Relaxed surfaces of AuTa3 (Pm-3n)

Miller indices refer to the conventional cell with roughly a = 5.2 Å. A slab's termination, or an adsorbate's site, needn't be the most stable one. Unless it was free, the lattice is the bulk crystal's, which may come from another functional.

A (211) slab (10 Au and 30 Ta atoms), relaxed in r2SCAN:
40
Lattice="7.3686 0 0 0 9.0247 0 0 0 24.4721" pbc="T T F"
Ta 2.57 3.972 7.732
Ta 4.798 8.484 7.732
Au 7.289 2.925 8.049
Au 0.08 7.437 8.049
Ta 2.026 0.494 8.066
Ta 5.342 5.006 8.066
Ta 4.418 2.232 8.573
Ta 2.951 6.745 8.573
Ta 6.428 0.746 9.556
Ta 0.941 5.258 9.556
Ta 1.886 2.233 10.039
Ta 5.482 6.745 10.039
Au 3.672 4.485 10.278
Au 3.697 8.997 10.278
Ta 6.413 3.786 10.628
Ta 0.955 8.298 10.628
Ta 4.624 2.223 11.671
Ta 2.744 6.736 11.671
Au 0 1.504 12.236
Ta 1.757 3.76 12.236
Au 0 6.016 12.236
Ta 5.611 8.273 12.236
Ta 2.744 0.785 12.801
Ta 4.624 5.297 12.801
Ta 6.413 3.735 13.844
Ta 0.955 8.247 13.844
Au 3.672 3.036 14.194
Au 3.697 7.548 14.194
Ta 5.482 0.775 14.434
Ta 1.886 5.288 14.434
Ta 0.941 2.262 14.916
Ta 6.428 6.775 14.916
Ta 2.951 0.776 15.899
Ta 4.418 5.288 15.899
Au 0.08 0.083 16.423
Ta 5.342 2.515 16.406
Au 7.289 4.595 16.423
Ta 2.026 7.027 16.406
Ta 2.57 3.549 16.74
Ta 4.798 8.061 16.74

A (100) slab (4 Au and 12 Ta atoms, net moment 0.1 μB), relaxed in r2SCAN with the first 8 atoms held:
16
Lattice="5.2104 0 0 0 5.2104 0 0 0 24.0182" pbc="T T F"
Ta 0 2.605 10.055
Ta 1.303 0 11.358
Ta 3.908 0 11.358
Au 2.605 2.605 11.358
Ta 0 2.605 12.66
Au 0 0 13.963
Ta 2.605 1.303 13.963
Ta 2.605 3.908 13.963
Ta 0 2.605 7.584
Au 0 0 8.542
Ta 2.605 1.335 8.834
Ta 2.605 3.876 8.834
Ta 0 2.605 15.433
Ta 1.303 0 16.391
Ta 3.908 0 16.391
Au 2.605 2.605 16.528

A (111) slab (16 Au and 48 Ta atoms), relaxed in r2SCAN:
64
Lattice="7.3686 0 0 0 12.7628 0 0 0 26.9329" pbc="T T F"
Au 0.01 0.006 7.743
Ta 4.274 0.522 8.403
Ta 2.01 2.407 8.403
Ta 4.783 3.389 8.412
Ta 0.538 6.947 8.399
Ta 5.731 8.832 8.4
Ta 1.081 9.813 8.397
Au 0.019 4.28 8.823
Au 3.67 10.606 8.841
Ta 2.876 4.754 9.715
Ta 5.484 6.503 9.711
Ta 2.682 7.886 9.704
Ta 6.522 11.086 9.743
Ta 1.894 0.096 9.751
Ta 6.338 1.576 9.755
Au 3.669 2.134 10.678
Au 0.015 8.504 10.675
Ta 0.92 2.704 11.144
Ta 5.546 4.247 11.117
Ta 0.895 5.838 11.118
Ta 4.605 9.044 11.118
Ta 1.866 10.616 11.145
Ta 4.583 12.216 11.138
Au 0.01 -0.001 11.989
Au 3.674 6.38 12.032
Ta 2.768 0.477 12.745
Ta 5.587 2.151 12.73
Ta 2.72 3.76 12.732
Ta 6.417 6.854 12.708
Ta 1.895 8.519 12.723
Ta 6.403 10.144 12.721
Au 7.366 4.273 13.467
Au 3.687 10.617 13.466
Ta 0.916 1.65 14.188
Ta 4.65 4.746 14.212
Ta 1.789 6.371 14.21
Ta 4.636 8.036 14.225
Ta 0.964 11.13 14.201
Ta 5.466 12.739 14.203
Au 3.674 2.128 14.944
Au 0.011 8.51 14.901
Ta 6.47 2.674 15.795
Ta 1.818 4.274 15.788
Ta 6.448 5.846 15.815
Ta 2.789 9.052 15.815
Ta 5.507 10.643 15.816
Ta 2.764 12.186 15.789
Au 3.669 6.386 16.258
Au 0.016 12.756 16.255
Ta 4.715 0.551 17.178
Ta 1.79 2.031 17.182
Ta 4.531 3.804 17.19
Ta 1.003 7.004 17.229
Ta 5.569 8.387 17.222
Ta 0.809 10.136 17.218
Au 0.015 4.284 18.092
Au 3.666 10.61 18.11
Ta 6.779 1.605 18.53
Ta 2.603 5.077 18.536
Ta 5.321 6.058 18.533
Ta 3.147 7.943 18.534
Ta 6.27 11.501 18.52
Ta 1.675 12.483 18.53
Au 3.675 2.121 19.19

A (210) slab (10 Au and 30 Ta atoms, net moment 3.6 μB), relaxed in r2SCAN with the first 16 atoms held:
40
Lattice="5.2104 0 0 0 11.6508 0 0 0 25.9683" pbc="T T F"
Ta 0 4.66 10.945
Au 0 9.321 11.528
Ta 0 2.33 12.11
Au 2.605 1.165 12.693
Ta 2.605 4.078 12.693
Ta 1.303 6.99 12.693
Ta 3.908 6.99 12.693
Ta 2.605 9.903 12.693
Ta 0 0 13.275
Au 0 4.66 13.858
Ta 0 9.321 14.44
Ta 1.303 2.33 15.023
Ta 3.908 2.33 15.023
Ta 2.605 5.243 15.023
Au 2.605 8.156 15.023
Ta 2.605 11.068 15.023
Ta 0 0.08 7.71
Au 2.605 10.338 7.949
Ta 2.605 7.336 8.082
Ta 2.605 1.553 8.158
Ta 1.335 4.683 8.25
Ta 3.875 4.683 8.25
Ta 0 9.339 8.649
Au 0 2.397 9.12
Ta 0 6.976 9.617
Ta 2.605 2.953 10.346
Ta 2.605 8.719 10.304
Ta 1.294 11.641 10.324
Ta 3.916 11.641 10.324
Au 2.605 5.867 10.501
Ta 0 6.961 15.572
Au 0 11.615 16.266
Ta 0 4.679 16.753
Ta 1.339 9.369 17.183
Ta 3.871 9.369 17.183
Ta 2.605 0.709 17.256
Au 2.605 3.573 17.368
Ta 2.605 6.508 17.372
Ta 0 2.272 17.654
Au 0 7.12 18.3

A (320) slab (16 Au and 48 Ta atoms, net moment 3.2 μB), relaxed in r2SCAN with the first 24 atoms held:
64
Lattice="5.2104 0 0 0 18.7863 0 0 0 26.0996" pbc="T T F"
Ta 0 3.251 11.063
Ta 1.303 7.948 11.063
Ta 3.908 7.948 11.063
Ta 0 12.645 11.063
Au 0 17.341 11.063
Ta 2.605 5.058 11.424
Au 2.605 2.168 11.785
Ta 2.605 18.064 12.147
Ta 0 1.084 12.508
Au 0 5.78 12.508
Ta 0 10.477 12.508
Ta 1.303 15.174 12.508
Ta 3.908 15.174 12.508
Ta 2.605 12.283 12.869
Au 2.605 9.393 13.23
Ta 2.605 6.503 13.592
Ta 1.303 3.613 13.953
Ta 3.908 3.613 13.953
Ta 0 8.309 13.953
Au 0 13.006 13.953
Ta 0 17.703 13.953
Ta 2.605 0.723 14.314
Au 2.605 16.619 14.676
Ta 2.605 13.728 15.037
Au 2.605 17.934 7.624
Ta 2.605 14.895 7.901
Ta 0 17.258 8.237
Au 0 2.844 8.345
Ta 1.338 12.334 8.385
Ta 3.872 12.334 8.385
Ta 0 7.684 8.464
Ta 2.605 9.248 8.683
Au 2.605 6.409 8.895
Ta 2.605 3.5 9.254
Ta 0 14.84 9.42
Au 0 10.172 9.537
Ta 0 5.394 9.635
Ta 1.298 0.694 9.706
Ta 3.913 0.694 9.706
Ta 2.605 16.546 9.956
Au 2.605 13.767 10.477
Ta 2.605 10.865 10.69
Au 0 1.57 15.336
Ta 0 15.471 15.332
Ta 0 6.033 15.403
Ta 1.291 10.827 15.428
Ta 3.92 10.827 15.428
Ta 2.605 7.869 15.78
Au 2.605 4.914 15.989
Ta 2.605 2.042 16.747
Ta 1.302 18.123 16.708
Ta 3.908 18.123 16.708
Ta 0 13.387 16.835
Au 0 8.58 16.916
Ta 0 3.93 17.137
Ta 2.605 15.26 17.206
Au 2.605 12.371 17.578
Ta 2.605 9.517 17.769
Ta 0 11.079 18.001
Au 0 15.977 18.037
Ta 0 1.43 18.085
Ta 1.337 6.441 18.062
Ta 3.874 6.441 18.062
Ta 2.605 3.992 18.578

A (310) slab (14 Au and 42 Ta atoms, net moment 0.9 μB), relaxed in r2SCAN with the first 22 atoms held:
56
Lattice="5.2104 0 0 0 16.4767 0 0 0 26.4337" pbc="T T F"
Ta 0 3.707 11.157
Ta 2.605 7.826 11.157
Ta 1.303 10.71 11.569
Ta 3.908 10.71 11.569
Ta 0 1.236 11.981
Ta 2.605 13.593 11.981
Au 2.605 0 12.393
Au 0 8.238 12.393
Ta 2.605 2.883 12.805
Ta 0 15.241 12.805
Ta 1.303 5.767 13.217
Ta 3.908 5.767 13.217
Ta 2.605 8.65 13.629
Ta 0 12.769 13.629
Au 0 3.295 14.041
Au 2.605 11.534 14.041
Ta 0 10.298 14.453
Ta 2.605 14.417 14.453
Ta 1.303 0.824 14.865
Ta 3.908 0.824 14.865
Ta 2.605 3.707 15.276
Ta 0 7.826 15.276
Au 2.605 14.811 7.532
Ta 2.605 1.047 8.034
Ta 0 13.807 8.143
Ta 1.335 4.056 8.515
Ta 3.875 4.056 8.515
Ta 2.605 6.806 8.747
Ta 0 11.248 8.827
Au 0 1.547 8.935
Au 2.605 9.833 9.08
Ta 2.605 12.729 9.37
Ta 0 8.752 9.588
Ta 1.288 15.655 9.974
Ta 3.922 15.655 9.974
Ta 0 6.204 10.132
Ta 2.605 2.114 10.319
Au 0 13.184 10.84
Au 2.605 4.987 10.888
Au 2.605 6.546 15.601
Au 0 14.852 15.562
Ta 0 5.298 16.034
Ta 2.605 9.457 16.129
Ta 1.315 12.418 16.474
Ta 3.895 12.418 16.474
Ta 0 2.834 16.909
Ta 2.605 15.168 17.094
Au 2.605 1.635 17.312
Ta 0 0.271 17.564
Au 0 10.11 17.596
Ta 2.605 4.643 17.745
Ta 1.332 7.601 17.909
Ta 3.879 7.601 17.909
Ta 0 14.168 18.197
Ta 2.605 10.527 18.397
Au 0 5.185 18.704

A (100) slab (8 Au and 24 Ta atoms, net moment 0.8 μB), relaxed in r2SCAN:
32
Lattice="7.3686 0 0 0 7.3686 0 0 0 25.3208" pbc="T T F"
Ta 1.842 1.842 7.641
Au 0.038 0.038 8.731
Au 3.646 3.646 8.731
Ta 4.599 0.891 8.89
Ta 6.454 2.793 8.89
Ta 0.891 4.599 8.89
Ta 2.793 6.454 8.89
Ta 5.526 5.526 9.831
Ta 1.842 1.842 10.111
Ta 6.416 0.903 11.338
Ta 4.637 2.781 11.338
Ta 2.781 4.637 11.338
Ta 0.903 6.416 11.338
Au 3.66 0.024 11.425
Au 0.024 3.66 11.425
Ta 5.526 5.526 12.601
Ta 1.842 1.842 12.72
Au 3.708 3.708 13.896
Au 7.344 7.344 13.896
Ta 4.588 0.953 13.982
Ta 6.465 2.732 13.982
Ta 0.953 4.588 13.982
Ta 2.732 6.465 13.982
Ta 5.526 5.526 15.21
Ta 1.842 1.842 15.49
Ta 6.477 0.915 16.431
Ta 4.576 2.77 16.431
Ta 2.77 4.576 16.431
Ta 0.915 6.477 16.431
Au 7.33 3.723 16.59
Au 3.723 7.33 16.59
Ta 5.526 5.526 17.68

A (310) slab (14 Au and 42 Ta atoms, net moment 4.1 μB), relaxed in r2SCAN with the first 20 atoms held:
56
Lattice="5.2104 0 0 0 16.4767 0 0 0 26.0218" pbc="T T F"
Ta 2.605 7.003 11.157
Ta 0 11.122 11.157
Au 0 1.648 11.569
Au 2.605 9.886 11.569
Ta 0 8.65 11.981
Ta 2.605 12.769 11.981
Ta 1.303 15.653 12.393
Ta 3.908 15.653 12.393
Ta 2.605 2.06 12.805
Ta 0 6.179 12.805
Au 2.605 4.943 13.217
Au 0 13.181 13.217
Ta 0 3.707 13.629
Ta 2.605 7.826 13.629
Ta 1.303 10.71 14.041
Ta 3.908 10.71 14.041
Ta 0 1.236 14.453
Ta 2.605 13.593 14.453
Au 2.605 0 14.865
Au 0 8.238 14.865
Ta 1.313 14.005 7.72
Ta 3.897 14.005 7.72
Ta 2.605 0.147 7.879
Au 2.605 3.171 8.195
Ta 0 4.578 8.169
Au 0 11.484 8.329
Ta 0 2.066 8.708
Ta 2.605 6.02 8.775
Ta 1.322 9.107 9.228
Ta 3.888 9.107 9.228
Ta 2.605 11.924 9.377
Ta 0 16.086 9.4
Au 0 6.726 9.833
Au 2.605 14.835 10.077
Ta 2.605 1.209 10.27
Ta 0 13.613 10.326
Ta 1.292 4.131 10.708
Ta 3.919 4.131 10.708
Ta 0 15.227 15.235
Ta 2.605 2.88 15.289
Ta 1.291 5.763 15.707
Ta 3.919 5.763 15.707
Ta 0 12.768 16.026
Ta 2.605 8.69 16.093
Au 0 3.224 16.59
Au 2.605 11.613 16.656
Ta 0 10.262 16.83
Ta 2.605 14.479 16.963
Ta 1.338 0.878 17.183
Ta 3.872 0.878 17.183
Ta 2.605 3.876 17.676
Ta 0 7.929 17.742
Au 0 14.964 17.941
Ta 0 5.359 18.237
Au 2.605 6.721 18.187
Ta 2.605 9.514 18.438
